Relaxed structures: Cu5Sn4 with Ni on 6 of 15 Cu sites and Pb on 2 of 12 Sn sites

The cell and atoms relaxed within their starting symmetry. The learned potential PET-MAD chose the sites of any additives.

The crystal (Cu9Ni6Pb2Sn10), relaxed in r2SCAN:
27
Lattice="7.2011 -0.0067 0.01 -3.6063 6.2363 0.0068 0.014 -0.0766 10.2369" pbc="T T T"
Sn 1.278 6.204 0.025
Ni 2.371 0.003 0.06
Sn 0.928 2.118 0.06
Cu 3.46 2.028 1.302
Cu -0.212 4.143 1.284
Cu 3.568 6.148 1.327
Ni 4.609 4.012 2.504
Sn 5.987 1.906 2.628
Sn 2.086 4.214 2.626
Sn 2.325 -0.004 2.716
Cu 3.43 2.119 3.835
Ni -0.216 4.076 3.831
Ni 3.541 6.164 3.848
Sn 0.979 2.068 4.977
Sn 4.683 4.143 5.134
Pb 1.087 6.164 5.073
Cu 7.178 -0.024 6.379
Cu 3.339 2.119 6.358
Cu -0.147 4.094 6.409
Ni 1.091 2.128 7.629
Pb 5.699 1.939 7.746
Sn 2.34 4.311 7.742
Sn -1.314 6.099 7.668
Ni 7.18 -0.059 8.981
Cu 3.307 1.998 8.99
Cu -0.105 4.123 8.973
Sn 4.584 4.004 10.124
